Relaxed point defects in Hg2ZnSe3 (Cc)

Each is one defect in a periodic cell, named by the atoms that it adds and removes. Nearby atoms may have rearranged, and its site needn't be the most stable one. Unless it was free, the lattice is the bulk crystal's, which may come from another functional.

Na in place of one Hg atom (Hg15NaSe24Zn8, charge +1), relaxed in r2SCAN+rVV10:
48
Lattice="-6.0222 6.3553 6.8754 -6.0222 -6.3553 6.8754 8.5578 6.3553 6.8797" pbc="T T T"
Se -0.927 1.671 2.777
Hg -1.252 -0.967 3.261
Se -4.739 0.827 5.827
Se -0.968 -1.077 5.996
Se -1.262 3.396 6.015
Se 2.634 5.209 6.011
Se -4.857 -3.083 6.202
Se -4.681 5.368 6.325
Hg -2.216 1.117 6.801
Hg -5.875 2.974 6.776
Zn -5.957 -0.992 6.905
Hg 1.187 3.208 6.879
Zn 4.902 5.213 6.856
Zn -2.251 5.341 7.024
Hg -6.154 -5.21 7.168
Se -6.085 -0.957 9.311
Se 4.775 5.119 9.299
Se -2.393 -3.352 9.408
Se -2.303 5.416 9.444
Se -2.324 1 9.47
Se 1.219 2.905 9.527
Se -6.006 3.173 9.468
Se 1.534 7.469 9.47
Hg -3.68 -1.175 10.233
Zn -0.058 0.968 10.246
Zn -6.987 1.105 10.227
Zn 3.821 7.12 10.248
Hg -3.48 3.184 10.344
Hg 0.315 5.264 10.262
Hg 0.106 9.534 10.339
Hg 3.715 3.001 10.468
Zn -2.974 7.391 10.57
Na -8.361 -1.61 10.742
Se 0.101 0.703 12.683
Se -7.153 0.861 12.725
Se 0.293 5.23 12.943
Se -3.586 7.325 12.856
Se -3.494 3.304 13.003
Se 0.103 9.594 12.975
Hg -0.913 2.972 13.534
Hg -8.263 3.092 13.539
Hg -4.66 1.018 13.663
Zn -4.687 5.302 13.654
Hg -1.054 7.34 13.776
Se -4.854 5.403 16.147
Se -0.637 2.486 16.257
Se -0.87 7.292 16.442
Hg -2.789 5.781 17.601

Na in place of one Hg atom (Hg31NaSe48Zn16, charge -1), relaxed in r2SCAN+rVV10:
96
Lattice="4.7545 0 -13.7529 -14.58 0 -0.0043 -7.29 12.7106 -0.0021" pbc="T T T"
Hg -6.183 7.424 -13.75
Hg -6.234 3.06 -13.741
Hg -13.545 7.383 -13.737
Hg -9.847 9.446 -13.718
Se -9.868 5.452 -11.313
Se -2.538 5.458 -11.311
Se -13.484 11.809 -11.31
Se -6.18 11.813 -11.326
Se -9.608 1.094 -11.1
Se -2.371 1.084 -11.102
Se -6.204 3.013 -11.078
Se 1.101 3.031 -11.114
Se -6.036 7.418 -11.093
Se -13.325 7.46 -11.09
Se -9.844 9.384 -11.077
Se -2.612 9.387 -11.097
Zn -7.359 1.007 -10.275
Zn -0.051 1.025 -10.348
Hg -10.931 3.189 -10.293
Hg -3.674 3.266 -10.317
Hg -7.418 5.263 -10.324
Hg -0.066 5.281 -10.323
Zn -11.005 7.376 -10.33
Zn -3.723 7.361 -10.323
Hg -14.675 9.638 -10.328
Hg -7.296 9.628 -10.318
Hg -11.035 11.648 -10.327
Hg -3.69 11.725 -10.326
Se -0.086 0.911 -7.887
Se -11.036 7.285 -7.873
Se -3.75 7.261 -7.867
Se -7.388 0.9 -7.833
Se -3.739 3.34 -7.668
Se -14.513 5.283 -7.671
Se -7.22 5.268 -7.664
Se -14.704 9.69 -7.668
Se -7.409 9.669 -7.669
Se -18.156 11.624 -7.665
Se -10.843 11.639 -7.677
Se -11.066 3.346 -7.649
Hg -12.214 1.063 -6.862
Hg -4.919 1.079 -6.909
Hg -8.54 3.094 -6.859
Zn -4.91 5.333 -6.887
Zn -12.202 5.37 -6.897
Hg -15.874 7.43 -6.865
Hg -8.584 7.407 -6.851
Hg -12.175 9.483 -6.871
Hg -4.884 9.457 -6.857
Zn -15.853 11.69 -6.869
Zn -8.526 11.696 -6.905
Hg -1.212 3.093 -6.849
Se -8.57 11.815 -4.451
Se -4.926 5.437 -4.435
Se -12.238 5.467 -4.445
Se -15.886 11.799 -4.42
Se -4.812 1.091 -4.268
Se -12.075 1.088 -4.211
Se -8.617 3.031 -4.209
Se -1.299 3.007 -4.212
Se -15.708 7.435 -4.217
Se -8.425 7.439 -4.208
Se -12.235 9.404 -4.227
Se -4.981 9.395 -4.216
Zn -2.513 1.001 -3.48
Zn -13.386 7.395 -3.464
Zn -6.095 7.359 -3.475
Zn -9.763 1.013 -3.442
Hg -13.342 3.28 -3.361
Hg -6.091 3.257 -3.404
Hg -9.799 5.293 -3.408
Hg -2.467 5.263 -3.406
Hg -17.036 9.608 -3.427
Hg -9.707 9.647 -3.401
Hg -13.421 11.661 -3.415
Hg -6.146 11.658 -3.33
Se -2.584 0.854 -1.073
Se -9.775 0.902 -0.988
Se -13.396 7.324 -1.006
Se -6.153 7.253 -1.015
Se -13.458 3.397 -0.763
Se -6.122 3.354 -0.765
Se -9.62 5.247 -0.762
Se -16.876 5.279 -0.767
Se -17.1 9.642 -0.782
Se -9.775 9.689 -0.763
Se -13.302 11.618 -0.773
Se -20.511 11.644 -0.734
Na -14.693 1.099 -0.03
Hg -7.308 1.103 -0.009
Hg -3.558 3.031 -0.025
Zn -7.312 5.344 -0.014
Zn -14.534 5.413 -0.027
Hg -7.204 9.483 -0.001
Zn -18.213 11.665 -0.03
Zn -10.985 11.695 -0.042

One interstitial H atom (HHg16Se24Zn8, charge +1), loosely relaxed in r2SCAN+rVV10:
49
Lattice="-6.0222 6.3553 6.8754 -6.0222 -6.3553 6.8754 8.5578 6.3553 6.8797" pbc="T T T"
Se 0.139 1.031 2.645
Hg -1.207 -1.128 3.333
Se -4.889 0.883 5.905
Se -1.578 3.303 5.937
Se -1.061 -1.102 6.027
Se -4.865 -2.996 6.101
Se -4.779 5.273 6.057
Se 2.556 5.282 6.059
H -0.221 3.377 6.534
Zn -2.514 5.399 6.898
Zn 4.865 5.369 6.878
Hg -2.437 0.901 6.965
Hg 2.016 2.954 7.028
Se -6.038 -0.868 9.329
Se -2.411 5.442 9.331
Se 4.85 5.442 9.332
Se -2.411 -3.399 9.504
Se -6.102 2.963 9.503
Se 1.189 2.981 9.509
Se 1.402 7.446 9.531
Se -2.266 1.072 9.579
Hg -7.156 -3.107 10.031
Hg -3.527 -1.158 10.232
Hg 0.105 5.292 10.233
Zn -7.272 0.991 10.33
Zn 0.048 0.967 10.33
Hg -3.583 3.277 10.261
Hg 3.749 3.256 10.342
Zn 3.7 7.342 10.336
Zn -3.588 7.352 10.316
Se -7.264 0.855 12.775
Se 0.05 0.888 12.78
Se -3.494 7.086 12.758
Se -3.676 3.321 12.931
Se 0.216 5.16 12.915
Se -0.008 9.715 12.964
Hg 2.546 1.113 13.713
Hg -1.169 3.036 13.71
Hg -8.33 3.082 13.711
Hg -0.904 7.359 13.704
Hg 2.537 9.435 13.718
Hg -4.796 1.084 13.754
Zn -4.826 5.299 13.788
Zn 2.49 5.332 13.752
Se -4.786 5.444 16.22
Se -1.183 2.979 16.381
Se -0.999 7.438 16.382
Hg -2.264 5.262 17.131
Hg -5.906 3.265 17.191

One interstitial H atom (HHg16Se24Zn8, charge -1), relaxed in r2SCAN+rVV10:
49
Lattice="-6.0222 6.3553 6.8754 -6.0222 -6.3553 6.8754 8.5578 6.3553 6.8797" pbc="T T T"
Se 0.17 1.079 2.651
Hg -1.155 -1.092 3.374
Se -4.952 0.907 5.921
Se -1.194 -1.088 6.032
Se -1.373 3.372 6.021
Se -4.891 -3.034 6.118
Se -4.733 5.374 6.107
Se 2.436 5.103 6.206
Zn -6.034 -1.043 6.921
Hg -2.448 1.094 6.854
Hg -5.924 3.163 6.895
Zn 4.753 5.323 6.915
Zn -2.413 5.38 6.868
Hg 1.074 2.766 7.018
H 0.212 1.042 7.494
Se -2.376 5.426 9.317
Se -5.996 -0.878 9.365
Se 4.872 5.491 9.371
Se -2.403 -3.314 9.471
Se -6.038 2.991 9.546
Se 1.405 7.465 9.465
Se -2.277 1.102 9.567
Se 1.253 3.025 9.696
Hg -7.137 -3.08 10.252
Zn -7.24 1.002 10.333
Hg 3.828 3.263 10.331
Hg 0.13 5.326 10.281
Zn -3.5 7.374 10.256
Hg -3.491 -1.091 10.43
Zn 0.035 1.024 10.394
Zn 3.664 7.39 10.354
Hg -3.501 3.288 10.456
Se -3.356 7.255 12.664
Se -7.159 0.867 12.78
Se -0.113 0.929 12.856
Se 0.238 5.211 12.984
Se 0.08 9.809 12.982
Se -3.797 3.602 13.064
Hg -4.524 1.148 13.573
Hg -0.897 7.475 13.632
Hg 2.387 1.126 13.732
Hg -8.341 3.026 13.668
Hg -1.288 3.159 13.733
Zn -5.062 5.928 13.936
Se -1.151 2.996 16.411
Se -4.751 5.48 16.36
Se -0.954 7.443 16.361
Hg -5.9 3.253 17.179
Hg -2.221 5.273 17.183

One interstitial H atom (HHg16Se24Zn8, atomic moments summing to 0.7 μB), loosely relaxed in r2SCAN+rVV10:
49
Lattice="-6.0222 6.3553 6.8754 -6.0222 -6.3553 6.8754 8.5578 6.3553 6.8797" pbc="T T T"
Se 0.071 1.261 2.685
Hg -1.154 -0.973 3.441
Se -4.87 0.948 5.874
Se -4.855 -2.965 6.076
Se -1.059 -1.063 6.114
Se -4.702 5.318 6.111
Se 2.598 5.284 6.094
Se -1.209 3.34 6.23
Hg -2.396 1.081 6.864
Hg -5.982 3.13 6.887
Hg 1.347 3.102 6.918
Zn -2.395 5.354 6.928
Zn 4.89 5.36 6.91
Se -5.865 -0.785 9.282
Se -2.47 5.532 9.378
Se 4.897 5.456 9.357
Se -2.372 -3.354 9.506
Se -2.225 1.152 9.547
Se -6.122 3.077 9.541
Se 1.344 7.411 9.5
Se 1.247 3.032 9.576
Hg -7.226 -2.966 10.334
Hg -3.388 -1.076 10.291
Zn -7.203 1.001 10.293
Zn 0.074 1.042 10.341
Hg 3.817 3.232 10.295
Hg -3.583 3.303 10.275
Hg 0.034 5.264 10.294
Zn 3.632 7.313 10.299
Zn -3.629 7.463 10.366
H -8.144 -1.512 10.79
Se -7.225 0.875 12.763
Se 0.061 0.899 12.793
Se -3.582 7.273 12.807
Se -3.638 3.393 12.945
Se 0.228 5.27 12.973
Se 0.037 9.741 12.955
Hg -4.72 1.114 13.686
Hg 2.556 1.149 13.724
Hg -8.339 3.067 13.704
Hg -1.099 3.094 13.683
Zn 2.546 5.392 13.741
Hg -1.053 7.459 13.68
Zn -4.779 5.376 13.788
Se -4.761 5.506 16.235
Se -1.273 2.927 16.329
Se -0.956 7.413 16.374
Hg -5.838 3.292 17.166
Hg -2.235 5.234 17.174

One interstitial Ag atom (AgHg16Se24Zn8, charge +1), relaxed in r2SCAN+rVV10:
49
Lattice="-6.0222 6.3553 6.8754 -6.0222 -6.3553 6.8754 8.5578 6.3553 6.8797" pbc="T T T"
Se 0.036 1.147 2.754
Hg -1.277 -1.196 3.468
Se -4.863 0.849 5.915
Se -4.682 5.3 5.948
Se -4.89 -2.983 6.103
Se -1.075 -1.115 6.101
Se -1.25 3.359 6.132
Se 2.586 5.25 6.104
Hg -2.353 1.074 6.794
Hg 1.306 3.066 6.833
Hg -6.007 -5.22 6.889
Zn -2.402 5.35 6.926
Zn 4.872 5.339 6.926
Ag -4.91 5.185 8.651
Se -6.008 -0.876 9.373
Se 4.846 5.425 9.371
Se -2.293 5.498 9.414
Se -2.451 -3.385 9.542
Se -2.241 1.059 9.492
Se -6.067 2.88 9.537
Se 1.198 2.933 9.508
Se 1.398 7.427 9.492
Hg -3.484 -1.101 10.309
Hg 3.706 3.227 10.329
Hg -7.282 -2.912 10.367
Zn -7.305 0.919 10.386
Zn 0.028 0.979 10.366
Hg -3.417 3.215 10.386
Hg 0.341 5.228 10.395
Zn 3.674 7.333 10.352
Zn -3.632 7.37 10.376
Se 0.067 0.849 12.808
Se -7.25 0.89 12.816
Se -3.59 7.22 12.817
Se -3.621 3.353 13.003
Se 0.182 5.248 13.034
Se 0.027 9.722 12.979
Hg 2.57 9.413 13.642
Hg -4.737 1.064 13.665
Hg -1.076 3.019 13.728
Hg -1.079 7.462 13.712
Hg -8.385 3.073 13.766
Zn -4.806 5.342 13.776
Zn 2.481 5.335 13.809
Se -4.87 5.417 16.224
Se -1.176 2.953 16.404
Se -1.003 7.429 16.405
Hg -2.337 5.239 16.885
Hg -5.944 3.192 17.199

One interstitial Cl atom (ClHg16Se24Zn8, charge -1), relaxed in r2SCAN+rVV10:
49
Lattice="-6.0222 6.3553 6.8754 -6.0222 -6.3553 6.8754 8.5578 6.3553 6.8797" pbc="T T T"
Se 0.003 1.196 2.604
Hg -1.111 -1.046 3.331
Se -4.819 0.904 5.873
Se -1.085 -1.098 6.012
Se -4.81 5.261 5.99
Se -4.86 -2.987 6.073
Se -1.256 3.412 6.127
Se 2.591 5.281 6.077
Hg -2.295 1.087 6.801
Hg 1.322 3.081 6.771
Zn -2.547 5.399 6.844
Zn 4.873 5.33 6.925
Zn -5.906 -0.953 7.02
Se -2.485 5.602 9.203
Se -5.939 -0.959 9.442
Se -2.454 1.053 9.421
Se 1.651 2.728 9.381
Se 4.889 5.495 9.366
Se -2.402 -3.455 9.501
Se -6.228 2.957 9.453
Se 1.363 7.423 9.489
Hg -3.737 3.475 10.101
Zn -3.733 7.332 10.22
Hg -3.376 -1.191 10.267
Zn -7.214 0.896 10.318
Hg 4.167 3.157 10.328
Zn 3.655 7.387 10.303
Hg -7.32 -3.011 10.359
Zn -0.168 1.284 10.373
Hg 0.941 5.056 10.392
Cl -1.071 3.426 10.981
Se -7.267 0.874 12.747
Se -3.66 7.185 12.696
Se 0.027 0.854 12.842
Se -0.032 9.692 12.947
Se -3.703 3.382 12.951
Se 0.404 5.325 13.111
Hg -1.153 7.379 13.537
Hg -4.739 1.111 13.629
Hg 2.536 1.105 13.668
Hg -8.346 3.079 13.724
Hg 2.521 9.405 13.663
Hg -1.073 3.124 13.801
Zn -4.848 5.311 13.798
Se -4.974 5.569 16.226
Se -0.9 7.279 16.284
Se -1.267 3.071 16.439
Hg -2.508 5.344 17.09
Hg -5.887 3.291 17.156

One interstitial Cl atom (ClHg16Se24Zn8, charge +1), loosely relaxed in r2SCAN+rVV10:
49
Lattice="-6.0222 6.3553 6.8754 -6.0222 -6.3553 6.8754 8.5578 6.3553 6.8797" pbc="T T T"
Se 0.305 1.198 2.568
Hg -1.033 -0.794 3.586
Se -4.638 5.32 6.031
Se -4.833 -2.895 6.071
Se -1.268 3.237 6.134
Se -0.993 -1.03 6.217
Se 2.621 5.179 6.33
Hg -5.902 -5.201 6.748
Hg -2.626 0.943 6.737
Zn -2.351 5.311 6.836
Hg -5.996 3.237 6.853
Hg 1.223 2.91 6.956
Zn 4.976 5.357 6.96
Se -6.195 -0.706 9.151
Se -3.997 0.337 9.344
Se -2.356 5.358 9.28
Se 1.486 7.405 9.323
Se 5.079 5.612 9.374
Cl -1.611 1.714 9.538
Se -6.281 3.19 9.496
Se 1.491 3.054 9.569
Hg 0.166 5.254 10.113
Zn 3.746 7.471 10.172
Zn -7.353 1.14 10.281
Hg 4.007 3.441 10.292
Zn -3.458 7.272 10.293
Hg -6.924 -3.029 10.409
Zn 0.397 1.077 10.431
Hg -3.868 3.505 10.372
Hg -3.046 -1.642 10.729
Se 3.529 7.384 12.612
Se -7.238 0.887 12.706
Se -3.531 7.236 12.739
Se 0.128 0.884 12.819
Se 0.157 5.298 12.798
Se 0.042 9.748 12.911
Se -3.528 3.359 12.961
Hg -4.724 1.095 13.46
Zn 2.426 5.429 13.554
Hg -8.338 3.108 13.674
Hg -0.942 3.107 13.726
Hg -1.026 7.473 13.67
Zn -4.667 5.36 13.791
Se -4.679 5.487 16.229
Se -8.141 2.747 16.311
Se -1.039 7.498 16.335
Se -0.951 3.058 16.373
Hg -2.165 5.245 17.108
Hg -5.599 3.212 17.167

One interstitial S atom (Hg16SSe24Zn8, charge -2), loosely relaxed in r2SCAN+rVV10:
49
Lattice="-6.0222 6.3553 6.8754 -6.0222 -6.3553 6.8754 8.5578 6.3553 6.8797" pbc="T T T"
Se 0.075 1.069 2.556
Hg -1.202 -1.142 3.312
Se -0.936 -1.016 5.979
Se -4.774 0.859 5.956
Se -1.1 3.375 5.954
Se -4.814 5.209 5.983
Se 2.69 5.464 6.047
Se -4.753 -2.982 6.173
Zn -2.479 5.237 6.599
Hg -2.209 1.164 6.813
Hg -5.965 3.015 6.902
Hg 1.543 3.394 6.93
Zn 4.993 5.438 6.913
Zn -5.916 -1.043 7.019
S 1.587 1.16 7.841
Se -2.445 5.364 8.971
Se 4.839 5.431 9.374
Se -2.378 -3.36 9.453
Se -5.963 -0.857 9.472
Se -2.174 1.113 9.48
Se -6.025 2.957 9.565
Se 1.325 7.246 9.69
Zn 0.262 1.062 9.92
Se 0.853 3.514 9.86
Zn -3.599 7.305 9.92
Hg -7.228 -3.074 10.193
Hg -3.419 -1.081 10.221
Hg -3.424 3.332 10.333
Zn -7.282 1.032 10.353
Hg 3.384 3.37 10.39
Zn 3.663 7.343 10.377
Hg 0.059 9.348 10.69
Hg -0.387 5.511 11.044
Se -2.747 6.602 12.07
Se 0.099 0.888 12.613
Se -7.201 0.866 12.787
Se -3.573 3.308 12.998
Se -0.034 9.626 13.27
Zn -4.588 5.55 13.523
Hg 2.552 1.108 13.621
Se 0.276 5.402 13.62
Hg -0.923 3.051 13.657
Hg -8.154 3.157 13.688
Hg -4.77 1.178 13.944
Hg -1.57 7.596 14.172
Se -5.013 5.047 16.319
Se -1.212 2.949 16.379
Se -1.134 7.485 16.749
Hg -2.529 5.169 17.054

One interstitial S atom (Hg16SSe24Zn8), relaxed in r2SCAN+rVV10:
49
Lattice="-6.0222 6.3553 6.8754 -6.0222 -6.3553 6.8754 8.5578 6.3553 6.8797" pbc="T T T"
Se -0.099 1.227 2.657
Hg -1.164 -1.094 3.368
Se -4.83 0.925 5.894
Se -1.133 3.294 5.943
Se -4.501 5.322 5.988
Se -4.843 -3.002 6.063
Se -1.03 -1.104 6.066
Se 2.615 5.298 6.082
Zn -2.08 5.381 6.626
Hg -2.319 1.09 6.757
Hg -5.829 -5.317 6.898
Zn -5.992 -1.003 6.851
Hg 1.323 3.148 6.929
Hg -5.809 3.205 6.851
Zn 4.904 5.36 6.895
S -1.425 5.911 8.789
Se -5.922 -0.822 9.282
Se 4.888 5.466 9.341
Se -3.48 5.388 9.401
Se -2.487 -3.442 9.547
Se -2.204 1.091 9.468
Se -6.044 3.03 9.469
Se 1.518 7.441 9.53
Se 1.374 2.854 9.554
Zn -7.231 1.053 10.117
Hg -7.286 -2.851 10.151
Hg -3.421 -1.114 10.283
Hg 3.958 3.197 10.303
Zn 3.797 7.406 10.337
Hg 0.065 9.487 10.312
Zn 0.054 0.978 10.356
Hg 0.469 5.131 10.381
Zn -3.886 7.494 10.513
Hg -3.486 3.041 10.585
Se -7.142 1.042 12.543
Se 0.167 0.845 12.794
Se -3.557 7.294 12.887
Se 0.241 5.264 12.987
Se 0.144 9.784 12.958
Se -3.543 3.359 13.15
Hg -0.978 7.525 13.607
Hg -4.762 1.082 13.733
Hg -0.94 3.006 13.73
Hg -8.343 3.066 13.766
Zn -4.77 5.377 13.772
Se -4.903 5.393 16.22
Se -0.976 7.352 16.288
Se -1.215 3.079 16.373
Hg -2.448 5.306 17.136

One interstitial S atom (Hg16SSe24Zn8, charge +2), loosely relaxed in r2SCAN+rVV10:
49
Lattice="-6.0222 6.3553 6.8754 -6.0222 -6.3553 6.8754 8.5578 6.3553 6.8797" pbc="T T T"
Se 0.182 1.021 2.711
Hg -1.151 -1.128 3.446
Se -1.213 3.435 5.835
Se -4.996 0.959 5.871
Se -4.981 -3.045 6.027
Se 2.631 5.476 5.953
Se -1.152 -1.094 6.148
Se -4.663 5.214 6.101
Hg -2.447 1.142 6.193
Hg 1.449 3.219 6.267
Hg -5.887 -5.36 6.938
Hg -6.065 3.165 6.949
Zn -2.381 5.308 6.911
Zn 4.854 5.308 6.956
S -0.635 2.151 8.426
Se -5.927 -0.853 9.288
Se -2.286 5.414 9.349
Se 4.872 5.446 9.394
Se -2.34 -3.491 9.459
Se 1.39 7.363 9.481
Se 1.222 2.806 9.594
Se -6.075 2.959 9.572
Se -2.15 1.185 9.828
Hg -7.126 -3.069 9.991
Hg -3.44 -1.269 10.127
Zn -7.226 0.946 10.325
Hg 0.234 5.156 10.321
Zn -3.528 7.268 10.333
Zn 3.653 7.354 10.307
Hg 0.178 9.531 10.317
Hg 4.213 3.151 10.366
Hg -3.607 3.432 10.404
Zn 0.207 0.778 10.758
Se -7.275 0.862 12.763
Se -3.591 7.213 12.802
Se -3.705 3.452 13.047
Se 0.212 5.242 12.976
Se -0.011 9.723 12.967
Se 0.09 0.904 13.101
Hg -1.053 7.431 13.637
Hg -4.84 1.177 13.723
Hg -8.48 3.027 13.666
Hg -1.182 3.145 13.726
Zn 2.518 5.345 13.73
Zn -4.902 5.44 13.873
Se -4.77 5.412 16.322
Se -0.943 7.279 16.336
Se -1.143 2.946 16.393
Hg -2.27 5.16 17.204

One interstitial S atom (Hg16SSe24Zn8, charge +1, atomic moments summing to 0.7 μB), loosely relaxed in r2SCAN+rVV10:
49
Lattice="-6.0222 6.3553 6.8754 -6.0222 -6.3553 6.8754 8.5578 6.3553 6.8797" pbc="T T T"
Se -0.055 1.198 2.667
Hg -1.192 -1.071 3.405
Se -4.841 0.915 5.883
Se -1.145 3.244 5.936
Se -4.532 5.325 6.036
Se -4.865 -2.986 6.067
Se -1.033 -1.13 6.074
Se 2.631 5.32 6.081
Zn -2.122 5.324 6.541
Hg -2.345 1.043 6.752
Hg -5.83 3.18 6.819
Hg -5.858 -5.284 6.903
Hg 1.318 3.201 6.906
Zn 4.932 5.344 6.878
S -1.36 5.901 8.721
Se -5.937 -0.824 9.294
Se 4.89 5.451 9.327
Se -2.454 -3.422 9.526
Se -2.174 1.043 9.45
Se 1.326 2.883 9.537
Se -6.091 3.045 9.457
Se -3.31 5.414 9.488
Se 1.523 7.468 9.52
Hg -7.266 -2.879 10.146
Zn -7.233 1.041 10.144
Hg -3.447 -1.129 10.29
Hg 3.903 3.218 10.31
Zn 3.82 7.39 10.326
Hg 0.077 9.515 10.335
Zn 0.076 0.972 10.375
Hg 0.599 5.18 10.442
Hg -3.632 2.872 10.502
Zn -3.855 7.573 10.517
Se -7.128 1.017 12.586
Se 0.163 0.854 12.806
Se -3.585 7.314 12.893
Se -3.526 3.41 13.042
Se 0.219 5.289 13.01
Se 0.136 9.75 12.969
Hg -4.702 1.133 13.717
Hg -0.947 3.014 13.739
Hg -8.373 3.053 13.737
Zn 2.545 5.366 13.737
Hg -1.038 7.529 13.667
Zn -4.78 5.384 13.768
Se -4.876 5.395 16.22
Se -0.989 7.372 16.339
Se -1.213 3.079 16.379
Hg -2.428 5.304 17.147

One interstitial B atom (BHg16Se24Zn8, charge +3), loosely relaxed in r2SCAN+rVV10:
49
Lattice="-6.0222 6.3553 6.8754 -6.0222 -6.3553 6.8754 8.5578 6.3553 6.8797" pbc="T T T"
Se 0.166 1.048 2.713
Hg -1.109 -1.169 3.353
Se -5.075 0.972 5.871
Se -4.99 -3.059 6.069
Se -1.025 -1.233 6.062
Se -4.602 5.161 6.054
Hg -2.596 0.751 6.344
Se -1.106 3.109 6.5
Hg 1.92 3.237 6.567
Hg -5.834 -5.446 6.905
Zn 4.905 5.376 6.887
Hg -6.07 3.222 6.97
Zn -2.368 5.238 6.989
B -0.775 2.524 8.372
Se -6.047 -0.842 9.331
Se -2.035 1.324 9.316
Se 0.925 2.963 9.29
Se 4.917 5.504 9.342
Se -2.428 5.519 9.398
Se -2.297 -3.363 9.528
Se 1.424 7.404 9.466
Se -6.046 2.897 9.571
Hg -7.2 -3.128 9.848
Hg -3.705 -1.385 10.345
Zn 3.689 7.353 10.322
Zn -7.329 0.979 10.372
Hg 4.135 3.294 10.421
Hg -3.589 3.403 10.392
Hg 0.036 5.389 10.359
Zn -3.556 7.443 10.374
Hg 0.298 9.575 10.38
Zn 0.111 0.911 10.564
Se -7.373 0.817 12.792
Se -3.536 7.19 12.813
Se -3.395 -0.744 12.886
Se 0.163 0.903 12.939
Se -3.606 3.385 13.021
Se 0.207 5.143 12.969
Se -0.014 9.721 12.992
Hg -0.965 7.365 13.584
Hg -5.018 1.293 13.73
Zn 2.501 5.346 13.727
Hg -8.505 3.044 13.754
Hg -1.121 3.01 13.835
Zn -4.797 5.362 13.837
Se -4.804 5.465 16.266
Se -1.005 7.441 16.302
Se -1.199 3.049 16.507
Hg -2.33 5.37 17.15

One interstitial B atom (BHg16Se24Zn8, charge +1), loosely relaxed in r2SCAN+rVV10:
49
Lattice="-6.0222 6.3553 6.8754 -6.0222 -6.3553 6.8754 8.5578 6.3553 6.8797" pbc="T T T"
Se 0.138 0.71 2.902
Hg -0.976 3.015 3.372
B 0.645 -0.182 4.671
Se -4.657 0.767 5.948
Se 2.599 5.141 5.927
Se -0.838 -0.773 5.997
Se -1.204 3.411 6.006
Se -4.748 -3.015 6.111
Se -4.666 5.232 6.194
Hg 1.322 2.954 6.745
Zn 4.829 5.329 6.801
Zn -2.298 5.382 6.867
Hg -2.172 1.262 7.186
Se -2.408 -3.133 9.246
Se -6.033 -1.068 9.282
Se -5.965 2.682 9.343
Se -2.326 5.414 9.279
Se 4.659 5.472 9.262
Se 1.205 2.893 9.447
Hg -7.649 4.495 9.543
Se 1.457 7.418 9.562
Se -2.445 1.516 9.75
Zn -3.394 7.488 9.886
Hg -3.477 -0.827 10.104
Hg 0.168 5.201 10.063
Zn -7.23 0.798 10.274
Hg 3.64 3.214 10.341
Zn -0.169 1.087 10.377
Zn 3.726 7.454 10.442
Hg -4.342 4.302 10.825
Se -3.822 7.083 12.555
Se -7.075 0.853 12.711
Se 0.01 0.936 12.844
Se 0.263 5.197 12.825
Se 0.03 9.697 12.914
Se -3.565 3.305 13.233
Hg 2.57 1.076 13.285
Hg -8.092 3.122 13.411
Hg 2.622 9.29 13.488
Hg -4.527 0.938 13.73
Zn 2.525 5.313 13.724
Hg -1.022 3.156 13.875
Hg -0.572 7.372 13.892
Zn -4.723 5.213 14.149
Se -1.068 3.001 16.499
Se -4.836 5.52 16.496
Se -1.011 7.382 16.462
Hg -5.969 3.172 17.076
Hg -2.279 5.18 17.265

One interstitial Co atom (CoHg16Se24Zn8, charge +3, atomic moments summing to 3.5 μB), loosely relaxed in r2SCAN+rVV10:
49
Lattice="-6.0222 6.3553 6.8754 -6.0222 -6.3553 6.8754 8.5578 6.3553 6.8797" pbc="T T T"
Se 0.183 0.991 2.639
Hg -1.225 -1.103 3.42
Se -4.935 0.912 5.91
Se -4.97 -3.002 6.097
Se -1.056 -1.13 6.092
Se -4.695 5.247 6.073
Se 2.6 5.408 6.07
Se -1.198 3.31 6.172
Hg -2.454 0.959 6.693
Hg 1.559 3.119 6.699
Zn -2.42 5.358 6.85
Zn 4.905 5.379 6.881
Co -1.142 3.221 8.631
Se -2.306 5.325 9.34
Se 4.864 5.515 9.33
Se -6.044 -0.842 9.378
Se -2.371 -3.404 9.495
Se -2.246 1.201 9.495
Se -6.153 2.987 9.5
Se 1.161 3.032 9.461
Se 1.43 7.512 9.469
Hg -7.098 -3.15 10.015
Hg -3.64 -1.294 10.341
Zn 3.701 7.394 10.345
Zn -7.314 1.022 10.35
Zn 0.067 0.989 10.364
Hg 4.013 3.304 10.4
Zn -3.568 7.389 10.362
Hg -3.765 3.276 10.465
Hg 0.333 5.412 10.467
Se -7.3 0.918 12.786
Se 0.074 0.912 12.793
Se -3.56 7.184 12.787
Se 0.015 9.742 12.971
Se -3.581 3.388 13.051
Se 0.179 5.244 13.052
Hg 2.575 1.032 13.699
Hg -4.853 1.174 13.672
Hg -8.466 3.103 13.714
Hg -1.048 7.478 13.689
Hg 2.548 9.486 13.724
Hg -1.055 3.024 13.821
Zn -4.807 5.349 13.82
Zn 2.489 5.361 13.796
Se -4.789 5.476 16.244
Se -1.032 7.438 16.37
Se -1.128 3.026 16.478
Hg -5.875 3.292 17.218
Hg -2.299 5.286 17.163
